Relaxed structures from a DFT study of interstitial O in a stack of amorphous SiO2 between TiN(001) electrodes with 1.7 more O per nm²

They can include metastable forms and reference structures, such as a clean host or a free molecule. Learned potentials proposed many of the starting structures, and made any amorphous part.

A periodic cell (N65O93Si44Ti65), relaxed in r2SCAN:
267
Lattice="10.79 0 0 0 10.79 0 -0.142 -1.2255 29.3194" pbc="T T T"
Ti 3.607 0.558 0.037
N 5.728 1.034 0.028
Ti 7.842 1.39 0.047
N 9.933 1.865 0.035
N 3.223 2.705 0.002
N 0.773 4.361 0.025
N 4.897 5.175 0.003
N 2.392 6.888 0.008
Ti 4.452 7.331 0.029
N 4.015 9.336 0
N 1.546 0.21 0.069
Ti 9.573 3.967 0.053
Ti 2.817 4.783 0.131
N 9.033 6.032 0.119
N 6.573 7.707 0.076
N 10.687 8.513 0.099
Ti 1.185 2.295 0.158
Ti 8.637 8.11 0.165
Ti 10.307 10.598 0.158
N 7.801 1.48 2.036
N 3.642 0.626 2.083
Ti 5.703 1.041 2.055
Ti 9.886 1.888 2.145
N 1.179 2.288 2.126
Ti 3.3 2.72 2.111
N 5.324 3.139 2.052
N 9.458 3.944 2.107
N 2.829 4.794 2.116
Ti 4.929 5.2 2.106
N 6.976 5.612 2.1
N 0.338 6.436 2.133
Ti 2.412 6.904 2.144
N 4.475 7.266 2.12
N 8.637 8.082 2.147
N 1.997 8.924 2.126
Ti 4.053 9.341 2.127
N 6.136 9.759 2.121
Ti 8.194 10.168 2.124
N 10.297 10.581 2.131
Ti 1.592 0.153 2.156
Ti 7.356 3.556 2.212
Ti 0.726 4.397 2.157
Ti 9.042 5.986 2.164
Ti 6.534 7.662 2.157
Ti 10.756 8.481 2.18
N 5.539 1.159 4.035
Ti 7.82 1.461 4.034
N 8.368 10.037 4.13
Ti 3.634 0.62 4.154
N 3.223 2.706 4.237
Ti 9.473 3.962 4.228
Ti 2.825 4.801 4.235
N 4.895 5.195 4.248
Ti 6.955 5.583 4.238
N 1.581 0.2 4.27
N 9.867 1.861 4.274
Ti 1.169 2.295 4.271
Ti 5.29 3.119 4.287
N 7.391 3.505 4.269
N 0.752 4.367 4.271
N 9.047 6.01 4.285
Ti 0.351 6.423 4.288
N 2.405 6.863 4.268
Ti 4.485 7.281 4.271
N 6.548 7.713 4.284
Ti 8.634 8.062 4.29
N 10.728 8.481 4.28
Ti 1.993 8.913 4.34
N 4.091 9.358 4.273
Ti 6.185 9.832 4.332
Ti 10.307 10.554 4.269
O 7.03 0.439 5.416
Ti 9.912 1.903 6.289
N 10.274 -0.214 6.427
Ti 1.597 0.202 6.4
N 3.654 0.631 6.437
N 1.16 2.286 6.364
Ti 3.213 2.686 6.351
N 5.332 3.095 6.401
Ti 7.44 3.582 6.435
N 9.47 3.934 6.439
Ti 0.693 4.359 6.402
N 2.815 4.776 6.397
Ti 4.929 5.18 6.396
N 6.97 5.592 6.445
Ti 9.031 5.96 6.403
N 0.324 6.422 6.447
Ti 2.4 6.848 6.386
N 4.465 7.26 6.422
Ti 6.543 7.623 6.415
N 8.625 8.094 6.42
Ti 10.699 8.485 6.399
N 1.994 8.916 6.434
Ti 4.069 9.367 6.421
Ti 8.215 10.187 6.447
Ti 5.623 1.04 6.507
N 6.058 9.601 6.569
N 8.057 1.644 6.909
Ti 1.239 2.282 8.404
N 3.208 2.729 8.406
Ti 5.269 3.164 8.401
Ti 2.822 4.764 8.418
Ti 8.616 8.037 8.419
N 1.594 0.199 8.501
N 5.707 1.056 8.537
N 0.713 4.299 8.455
N 4.864 5.198 8.546
N 2.427 6.837 8.497
Ti 4.454 7.241 8.46
N 6.537 7.642 8.485
Ti 2.002 8.936 8.46
N 4.034 9.385 8.522
N 8.246 10.118 8.504
Ti 10.278 10.433 8.47
N 7.358 3.584 8.62
N 9.025 6.016 8.569
Ti 0.374 6.431 8.644
N 10.703 8.472 8.557
Ti 6.134 9.733 8.602
Ti 7.764 1.489 8.654
Ti 3.655 0.688 8.785
Ti 6.897 5.625 8.823
Ti 9.395 4.098 8.913
N 9.816 1.768 9.157
O 0.648 6.057 10.48
O 6.353 9.609 10.477
O 3.66 1.421 10.612
O 1.179 2.074 10.566
O 10.516 -0.238 10.743
Si 10.462 1.437 10.69
O 6.819 5.839 10.678
O 9.339 4.147 10.809
O 2.666 4.088 10.9
O 4.182 8.026 10.943
O 1.772 8.76 10.972
Si 2.627 2.452 11.276
Si 1.545 5.206 11.487
Si 5.456 8.926 11.565
O 8.557 7.527 11.84
Si 0.687 9.691 11.763
Si 2.852 7.852 11.872
Si 7.17 6.646 12.005
O 9.914 2.013 12.095
Si 9.912 3.661 12.236
O 2.474 6.331 12.201
O 0.604 4.313 12.457
O 6.116 7.77 12.468
O 1.438 0.024 12.592
O 4.922 10.081 12.566
O 10.709 8.706 12.742
O 2.543 2.279 12.901
Si 9.374 7.943 13.178
O 7.298 5.709 13.323
O 3.031 8.54 13.331
O 9.135 3.957 13.626
Si 2.05 0.975 13.74
O 9.733 6.543 13.92
Si 4.08 9.668 13.875
Si 8.613 5.375 14.193
O 8.571 8.929 14.192
O 3.291 0.18 14.421
O 0.909 1.235 14.85
O 5.058 9.037 14.976
O 8.302 5.435 15.779
Si 8.739 9.248 15.785
O 10.001 -0.518 16.001
Si 0.428 0.557 16.257
O 7.247 9.703 16.343
O 9.219 7.871 16.48
Si 5.675 9.183 16.456
O 1.836 0.074 16.937
Si 9.107 6.316 16.886
O 10.525 5.574 17.115
O 4.553 -0.678 17.226
O 10.541 1.672 17.195
O 5.707 7.722 17.18
Si 3.031 -0.554 17.848
O 2.406 8.752 18.102
O 8.4 6.34 18.331
O 1.877 6.079 18.37
Si 0.513 5.204 18.495
Si 10.538 2.19 18.72
O 0.569 3.597 18.686
Si 5.6 7.308 18.747
O 6.062 5.757 18.962
Si 2.529 7.424 19.003
O 3.285 0.343 19.189
O 8.986 2.261 19.23
O 4.089 7.226 19.281
O 6.302 8.571 19.534
O 6.892 0.509 19.738
O 0.535 1.125 19.651
O 10.449 5.703 19.793
Si 8.932 6.247 19.858
O 6.633 3.158 19.95
Si 7.674 1.902 20.139
Si 6.456 4.765 20.193
O 1.839 7.727 20.443
O 8.95 7.7 20.501
Si 6.359 9.915 20.472
O 7.924 5.274 20.675
Si 3.472 0.264 20.807
O 10.138 -0.85 20.935
Si 0.501 0.286 21.037
O 2.443 5.188 20.954
O 4.843 -0.614 21.053
O 2.006 -0.279 21.329
O 5.277 5.008 21.269
Si 9.004 8.936 21.516
O 3.678 1.655 21.641
Si 2.007 6.648 21.63
O 7.512 9.583 21.585
O 8.173 1.688 21.679
Si 3.811 5.175 21.895
O 0.002 1.287 22.206
O 0.709 6.705 22.536
O 3.432 6.675 22.486
Si 9.337 1.648 22.815
O 3.616 4.003 22.954
O 9.484 8.407 22.97
Si 3.67 2.402 23.089
O 9.15 5.822 23.149
O 9.487 3.153 23.376
Si 10.2 7.024 23.43
O 7.083 4.102 23.681
O 5.134 2.16 23.804
O 2.306 2.062 23.915
Si 8.664 4.458 23.865
O 9.02 0.549 23.995
Si 6.113 3.163 24.616
O -0.054 7.194 24.946
O 1.758 9.209 25.025
O 3.86 0.131 25.067
Si 1.421 2.178 25.268
O 0.29 1.038 25.446
O 5.129 4.151 25.449
O 9.054 4.73 25.403
Si 9.681 0.211 25.466
O 0.664 3.581 25.488
O 6.273 6.587 25.527
O 4.126 8.241 25.48
O 7.137 2.422 25.627
Si 3.204 9.534 25.642
Si 0.552 8.421 25.824
O 10.1 9.493 25.905
Si 10.21 4.166 26.367
Si 5.792 5.265 26.397
Si 5.278 7.571 26.371
Si 3.733 0.927 26.526
O 2.482 1.965 26.489
O 8.591 0.621 26.618
Si 7.95 2.105 26.989
O 3.233 -0.559 27.196
O 4.986 1.596 27.201
O 9.392 2.957 27.176
O 4.637 6.205 27.195
O 1.244 7.962 27.202
O 6.885 4.633 27.345
O 5.991 8.601 27.327
O -0.011 5.229 27.387
N 7.365 2.155 28.624
Ti 1.732 7.707 29.041
Ti 5.101 1.86 29.122
Ti 0.191 5.239 29.248
Ti 6.046 8.528 29.217
Ti 6.825 4.479 29.251
N 8.111 8.936 29.312

A periodic cell (N65O93Si44Ti65), relaxed in r2SCAN:
267
Lattice="10.79 0 0 0 10.79 0 -0.142 -1.2255 29.3194" pbc="T T T"
N 9.941 1.858 0.036
N 3.241 2.693 0.017
N 0.784 4.35 0.023
N 4.912 5.162 0.008
N 2.403 6.886 0.006
Ti 4.444 7.317 0.026
N 4.019 9.33 0.017
N 8.253 10.169 0.026
N 1.556 0.207 0.084
Ti 3.642 0.565 0.065
N 5.743 1.027 0.076
Ti 7.833 1.383 0.094
Ti 9.591 3.957 0.054
Ti 2.828 4.761 0.131
N 9.04 6.037 0.118
N 6.588 7.701 0.083
N 10.694 8.518 0.103
Ti 1.197 2.282 0.16
Ti 8.649 8.118 0.182
Ti 10.301 10.606 0.182
N 3.669 0.617 2.112
Ti 5.732 1.037 2.128
N 7.808 1.467 2.086
N 1.19 2.282 2.126
Ti 3.316 2.695 2.129
N 5.342 3.116 2.089
N 9.462 3.943 2.101
N 2.84 4.779 2.117
Ti 4.942 5.178 2.103
N 6.984 5.6 2.095
N 0.344 6.433 2.126
Ti 2.422 6.9 2.14
N 4.483 7.253 2.114
N 2.002 8.919 2.129
Ti 4.056 9.332 2.128
N 6.143 9.748 2.115
Ti 1.613 0.147 2.175
Ti 9.885 1.897 2.154
Ti 7.376 3.542 2.236
Ti 0.733 4.4 2.156
Ti 9.048 5.984 2.16
Ti 6.536 7.649 2.155
N 8.643 8.093 2.16
Ti 10.765 8.473 2.189
Ti 8.198 10.182 2.173
N 10.3 10.581 2.152
Ti 7.811 1.433 4.141
Ti 3.673 0.618 4.186
N 3.247 2.69 4.239
Ti 9.485 3.939 4.205
Ti 2.844 4.777 4.225
N 4.909 5.185 4.244
Ti 6.959 5.606 4.223
N 1.594 0.196 4.256
N 5.744 1.032 4.262
N 9.878 1.867 4.252
Ti 1.177 2.286 4.262
Ti 5.31 3.108 4.311
N 7.403 3.525 4.262
N 0.76 4.362 4.259
N 9.057 6.009 4.274
Ti 0.355 6.429 4.27
N 2.412 6.852 4.261
Ti 4.485 7.26 4.257
N 6.559 7.68 4.27
Ti 8.637 8.091 4.291
N 10.726 8.494 4.273
Ti 2 8.911 4.339
N 4.074 9.339 4.26
Ti 6.162 9.751 4.285
N 8.22 10.17 4.268
Ti 10.288 10.574 4.259
O 7.805 1.448 6.309
N 1.158 2.277 6.34
Ti 3.222 2.674 6.345
N 10.298 -0.218 6.381
Ti 1.631 0.191 6.361
N 3.673 0.631 6.402
Ti 5.663 1.027 6.383
Ti 9.921 1.9 6.353
N 5.344 3.113 6.387
Ti 7.441 3.609 6.388
N 9.461 3.932 6.387
Ti 0.689 4.366 6.372
N 2.828 4.768 6.395
Ti 4.936 5.189 6.383
N 6.984 5.59 6.42
Ti 9.043 5.984 6.392
N 0.341 6.421 6.429
Ti 2.423 6.845 6.383
N 4.485 7.262 6.416
Ti 6.556 7.633 6.389
N 8.639 8.075 6.395
Ti 10.718 8.463 6.376
N 2.01 8.908 6.418
Ti 4.096 9.374 6.391
N 6.158 9.752 6.4
Ti 8.216 10.108 6.365
Ti 10.289 -0.306 8.393
N 1.595 0.193 8.446
N 9.892 1.856 8.368
Ti 1.113 2.249 8.373
N 3.237 2.72 8.379
Ti 5.333 3.114 8.353
N 0.719 4.309 8.415
Ti 2.84 4.729 8.421
N 6.567 7.652 8.443
Ti 8.638 8.06 8.397
Ti 2.011 8.932 8.439
N 8.255 10.167 8.408
N 5.741 1.063 8.486
N 7.414 3.544 8.499
N 4.891 5.185 8.525
N 9.044 5.984 8.539
N 2.443 6.833 8.49
Ti 4.482 7.255 8.456
N 10.706 8.475 8.52
N 4.065 9.409 8.469
Ti 6.155 9.813 8.534
Ti 0.374 6.421 8.636
Ti 3.617 0.705 8.754
Ti 6.935 5.628 8.794
Ti 7.915 1.434 8.933
Ti 9.44 4.031 8.915
O 6.379 9.614 10.387
O 0.811 2.028 10.492
O 0.586 6.085 10.468
O 3.351 1.317 10.551
N 8.462 1.395 10.578
O 10.484 -0.279 10.745
O 6.866 5.813 10.65
O 2.464 4.008 10.797
O 9.519 3.978 10.825
O 4.227 8.041 10.834
O 1.809 8.767 10.878
Si 10.071 1.345 11.029
Si 2.31 2.373 11.186
Si 1.505 5.228 11.456
Si 5.486 8.95 11.487
Si 0.69 9.639 11.702
O 8.564 7.508 11.821
Si 2.9 7.854 11.765
O 2.562 6.314 12.035
Si 7.172 6.643 11.981
Si 10.004 3.658 12.36
O 6.12 7.786 12.395
O 10.189 2.033 12.503
O 4.941 10.096 12.49
O 1.399 -0.068 12.607
O 0.616 4.472 12.569
O -0.023 8.581 12.652
O 2.363 2.257 12.812
Si 9.392 7.939 13.149
O 3.077 8.523 13.232
O 7.253 5.742 13.326
Si 1.991 0.949 13.7
O 9.098 4.01 13.651
Si 4.089 9.683 13.796
O 9.689 6.566 13.953
O 8.635 8.99 14.135
Si 8.559 5.412 14.213
O 3.287 0.194 14.331
O 0.911 1.219 14.859
O 5.044 9.058 14.926
Si 8.743 9.275 15.742
O 8.248 5.465 15.8
O 10 -0.505 16.015
Si 0.43 0.564 16.264
O 7.238 9.721 16.275
O 9.195 7.894 16.443
Si 5.668 9.202 16.406
O 1.841 0.089 16.943
Si 9.086 6.349 16.879
O 10.505 5.603 17.103
O 4.554 -0.66 17.189
O 10.547 1.685 17.196
O 5.71 7.75 17.154
Si 3.043 -0.54 17.837
O 2.418 8.768 18.097
O 8.402 6.402 18.335
O 1.874 6.1 18.354
Si 0.507 5.229 18.475
Si 10.548 2.214 18.714
O 0.574 3.623 18.667
Si 5.61 7.331 18.722
O 6.072 5.778 18.942
Si 2.538 7.437 18.992
O 3.31 0.351 19.181
O 8.998 2.285 19.231
O 4.1 7.238 19.26
O 6.313 8.591 19.517
O 0.551 1.156 19.65
O 6.905 0.531 19.74
O 10.452 5.722 19.78
Si 8.941 6.282 19.855
O 6.648 3.184 19.951
Si 7.687 1.925 20.137
Si 6.466 4.793 20.18
O 1.853 7.737 20.435
O 8.981 7.729 20.508
Si 6.373 9.93 20.464
O 7.929 5.311 20.669
Si 3.489 0.276 20.8
O 10.149 -0.815 20.945
O 2.457 5.199 20.946
Si 0.519 0.315 21.034
O 4.858 -0.602 21.051
O 2.02 -0.261 21.32
O 5.29 5.04 21.259
Si 9.021 8.963 21.521
O 3.695 1.664 21.64
Si 2.014 6.657 21.621
O 7.523 9.599 21.581
O 8.192 1.711 21.677
Si 3.824 5.191 21.888
O 0.029 1.321 22.204
O 0.709 6.707 22.519
O 3.434 6.686 22.486
Si 9.359 1.673 22.809
O 3.641 4.014 22.944
O 9.501 8.428 22.974
Si 3.689 2.414 23.085
O 9.148 5.843 23.158
O 9.504 3.176 23.377
Si 10.21 7.038 23.423
O 7.095 4.11 23.694
O 5.149 2.166 23.808
O 2.332 2.077 23.923
Si 8.675 4.474 23.87
O 9.046 0.569 23.986
Si 6.126 3.167 24.623
O -0.03 7.198 24.938
O 1.781 9.213 25.029
O 3.879 0.135 25.082
Si 1.443 2.184 25.274
O 0.319 1.038 25.447
O 9.067 4.738 25.409
Si 9.704 0.22 25.454
O 0.678 3.582 25.497
O 5.138 4.156 25.454
O 6.293 6.595 25.546
O 4.146 8.245 25.496
O 7.14 2.423 25.641
Si 3.224 9.537 25.653
Si 0.567 8.427 25.814
O 10.115 9.497 25.885
Si 10.221 4.166 26.371
Si 5.802 5.268 26.402
Si 5.296 7.577 26.392
Si 3.746 0.928 26.54
O 2.502 1.974 26.501
O 8.615 0.623 26.605
Si 7.964 2.094 26.994
O 3.245 -0.557 27.21
O 5.003 1.584 27.223
O 9.4 2.959 27.18
O 4.648 6.205 27.204
O 1.248 7.97 27.202
O 6.892 4.629 27.35
O 0.002 5.228 27.391
O 6.001 8.606 27.354
N 7.38 2.137 28.633
Ti 1.731 7.72 29.03
Ti 5.117 1.847 29.134
Ti 6.842 4.483 29.249
Ti 0.204 5.242 29.248
Ti 6.066 8.531 29.249

A periodic cell (N65O92Si44Ti65), relaxed in r2SCAN:
266
Lattice="10.79 0 0 0 10.79 0 -0.142 -1.2255 29.3194" pbc="T T T"
N 9.939 1.86 0.045
N 3.241 2.697 0.021
N 0.783 4.353 0.026
N 4.913 5.162 0.012
N 2.403 6.889 0.007
Ti 4.446 7.322 0.03
N 4.019 9.334 0.02
N 8.252 10.176 0.034
N 1.557 0.21 0.087
Ti 3.642 0.566 0.069
N 5.746 1.031 0.087
Ti 7.831 1.39 0.103
Ti 9.587 3.958 0.059
Ti 2.829 4.765 0.134
N 9.04 6.042 0.12
N 6.588 7.704 0.085
N 10.694 8.521 0.105
Ti 1.199 2.287 0.163
Ti 8.65 8.117 0.185
Ti 10.299 10.611 0.187
N 3.67 0.62 2.115
Ti 5.732 1.041 2.141
N 7.81 1.47 2.107
N 1.19 2.286 2.126
Ti 3.321 2.7 2.134
N 5.343 3.121 2.095
N 9.461 3.946 2.107
N 2.841 4.784 2.12
Ti 4.941 5.182 2.107
N 6.984 5.602 2.1
N 0.344 6.436 2.127
Ti 2.421 6.902 2.139
N 4.482 7.257 2.118
N 2.003 8.922 2.131
Ti 4.055 9.334 2.132
N 6.143 9.751 2.121
Ti 1.611 0.149 2.176
Ti 9.885 1.902 2.166
Ti 0.734 4.404 2.158
Ti 9.048 5.986 2.163
Ti 6.534 7.654 2.158
N 8.642 8.096 2.162
Ti 10.767 8.477 2.192
Ti 8.201 10.177 2.185
N 10.301 10.584 2.156
Ti 7.374 3.548 2.251
Ti 3.677 0.619 4.187
Ti 7.808 1.435 4.158
N 3.246 2.695 4.242
Ti 9.486 3.94 4.21
Ti 2.842 4.788 4.224
N 4.908 5.188 4.249
Ti 6.956 5.611 4.227
N 1.596 0.2 4.258
N 5.743 1.037 4.269
N 9.879 1.868 4.256
Ti 1.173 2.295 4.258
Ti 5.313 3.113 4.32
N 7.402 3.53 4.268
N 0.76 4.367 4.262
N 9.056 6.014 4.278
Ti 0.359 6.429 4.272
N 2.412 6.856 4.264
Ti 4.479 7.265 4.26
N 6.559 7.682 4.273
Ti 8.638 8.098 4.282
N 10.727 8.499 4.274
Ti 2.002 8.907 4.34
N 4.074 9.342 4.263
Ti 6.159 9.753 4.29
N 8.219 10.173 4.274
Ti 10.289 10.578 4.256
Ti 9.946 1.893 6.341
N 1.161 2.285 6.335
Ti 3.237 2.687 6.347
N 10.295 -0.212 6.382
Ti 1.616 0.195 6.361
N 3.664 0.632 6.401
Ti 5.633 1.027 6.382
N 5.354 3.108 6.394
Ti 7.428 3.642 6.391
N 9.453 3.926 6.386
Ti 0.679 4.363 6.375
N 2.826 4.776 6.398
Ti 4.939 5.18 6.387
N 6.983 5.601 6.416
Ti 9.051 5.986 6.393
N 0.343 6.425 6.43
Ti 2.42 6.845 6.39
N 4.482 7.266 6.418
Ti 6.556 7.649 6.392
N 8.639 8.072 6.393
Ti 10.711 8.477 6.378
N 2.011 8.91 6.418
Ti 4.103 9.38 6.394
N 6.163 9.765 6.404
Ti 8.227 10.08 6.358
Ti 10.284 -0.299 8.402
N 1.59 0.201 8.447
N 9.894 1.863 8.36
Ti 1.098 2.256 8.375
N 3.24 2.724 8.38
Ti 5.347 3.112 8.359
N 0.718 4.311 8.419
Ti 2.843 4.735 8.427
N 6.569 7.656 8.445
Ti 8.639 8.067 8.401
Ti 2.007 8.933 8.441
N 8.256 10.163 8.409
N 5.739 1.068 8.488
N 7.415 3.554 8.503
N 4.893 5.188 8.528
N 9.043 5.984 8.54
N 2.443 6.835 8.498
Ti 4.478 7.266 8.459
N 10.703 8.482 8.523
N 4.064 9.415 8.472
Ti 6.159 9.828 8.537
Ti 0.378 6.418 8.639
Ti 3.615 0.706 8.752
Ti 6.933 5.631 8.794
Ti 7.92 1.44 8.901
Ti 9.434 4.03 8.933
O 6.38 9.618 10.387
O 0.808 2.033 10.494
O 0.583 6.087 10.473
O 3.348 1.319 10.551
N 8.471 1.405 10.56
O 6.861 5.815 10.65
O 10.484 -0.277 10.746
O 2.462 4.011 10.798
O 9.515 3.99 10.836
O 4.227 8.044 10.833
O 1.809 8.768 10.878
Si 10.07 1.347 11.032
Si 2.308 2.375 11.185
Si 1.504 5.23 11.46
Si 5.487 8.953 11.486
Si 0.69 9.639 11.703
O 8.563 7.507 11.818
Si 2.901 7.856 11.765
O 2.562 6.316 12.036
Si 7.17 6.644 11.979
Si 10.004 3.659 12.369
O 6.121 7.79 12.394
O 10.186 2.034 12.507
O 4.941 10.099 12.487
O 1.4 -0.067 12.606
O 0.617 4.473 12.574
O -0.025 8.583 12.653
O 2.363 2.259 12.811
Si 9.39 7.939 13.147
O 3.078 8.525 13.231
O 7.251 5.742 13.322
Si 1.992 0.95 13.698
O 9.098 4.01 13.659
Si 4.09 9.685 13.794
O 9.686 6.566 13.951
O 8.631 8.987 14.133
Si 8.554 5.413 14.213
O 3.289 0.196 14.33
O 0.913 1.22 14.857
O 5.047 9.059 14.921
Si 8.744 9.272 15.739
O 8.238 5.472 15.798
O 10.003 -0.508 16.006
Si 0.432 0.559 16.259
O 7.24 9.716 16.275
O 9.201 7.893 16.439
Si 5.67 9.198 16.402
O 1.842 0.083 16.938
Si 9.083 6.35 16.877
O 10.496 5.592 17.097
O 5.71 7.743 17.144
O 4.555 -0.667 17.186
O 10.547 1.679 17.192
Si 3.044 -0.547 17.832
O 2.418 8.76 18.086
O 1.869 6.091 18.339
O 8.4 6.41 18.332
Si 0.503 5.22 18.467
Si 10.549 2.205 18.709
O 0.573 3.615 18.661
Si 5.609 7.318 18.71
O 6.072 5.764 18.925
Si 2.536 7.427 18.977
O 3.308 0.342 19.178
O 8.999 2.272 19.225
O 4.098 7.221 19.245
O 6.31 8.577 19.512
O 0.554 1.147 19.643
O 6.906 0.518 19.734
O 10.448 5.713 19.772
O 6.65 3.172 19.937
Si 8.939 6.276 19.851
Si 7.688 1.913 20.131
Si 6.464 4.781 20.164
O 1.85 7.725 20.421
O 8.984 7.718 20.511
Si 6.372 9.917 20.457
O 7.924 5.303 20.659
Si 3.488 0.265 20.797
O 10.146 -0.819 20.94
O 2.447 5.184 20.932
O 4.857 -0.615 21.043
Si 0.518 0.309 21.029
O 5.281 5.022 21.237
O 2.018 -0.271 21.315
Si 9.021 8.956 21.52
O 3.696 1.651 21.641
Si 2.009 6.644 21.606
O 7.521 9.587 21.576
O 8.193 1.704 21.672
Si 3.817 5.177 21.869
O 0.03 1.318 22.196
O 0.707 6.699 22.509
O 3.432 6.673 22.465
Si 9.36 1.67 22.803
O 3.636 4.005 22.932
O 9.505 8.425 22.973
Si 3.69 2.407 23.084
O 9.149 5.84 23.158
O 9.504 3.173 23.372
Si 10.214 7.034 23.42
O 7.096 4.109 23.694
O 5.148 2.167 23.809
O 2.334 2.073 23.925
Si 8.676 4.471 23.869
O 9.052 0.567 23.982
Si 6.126 3.167 24.624
O -0.021 7.194 24.932
O 1.786 9.213 25.033
O 3.883 0.135 25.088
Si 1.446 2.182 25.276
O 0.323 1.035 25.449
O 9.07 4.733 25.408
Si 9.708 0.217 25.45
O 0.68 3.58 25.498
O 5.141 4.159 25.454
O 4.15 8.245 25.504
O 7.141 2.422 25.641
O 6.298 6.597 25.555
Si 3.227 9.537 25.66
Si 0.57 8.425 25.813
O 10.117 9.493 25.88
Si 10.222 4.163 26.372
Si 5.805 5.268 26.406
Si 5.301 7.579 26.4
Si 3.748 0.928 26.546
O 2.504 1.974 26.504
O 8.62 0.621 26.601
Si 7.968 2.091 26.992
O 3.246 -0.557 27.216
O 5.004 1.584 27.229
O 9.402 2.958 27.182
O 4.652 6.206 27.209
O 1.248 7.969 27.203
O 6.893 4.627 27.353
O 0.002 5.228 27.391
O 6.004 8.609 27.361
N 7.382 2.129 28.628
Ti 1.729 7.722 29.032
Ti 5.121 1.851 29.138
Ti 0.203 5.241 29.248
Ti 6.841 4.489 29.253
Ti 6.07 8.535 29.256
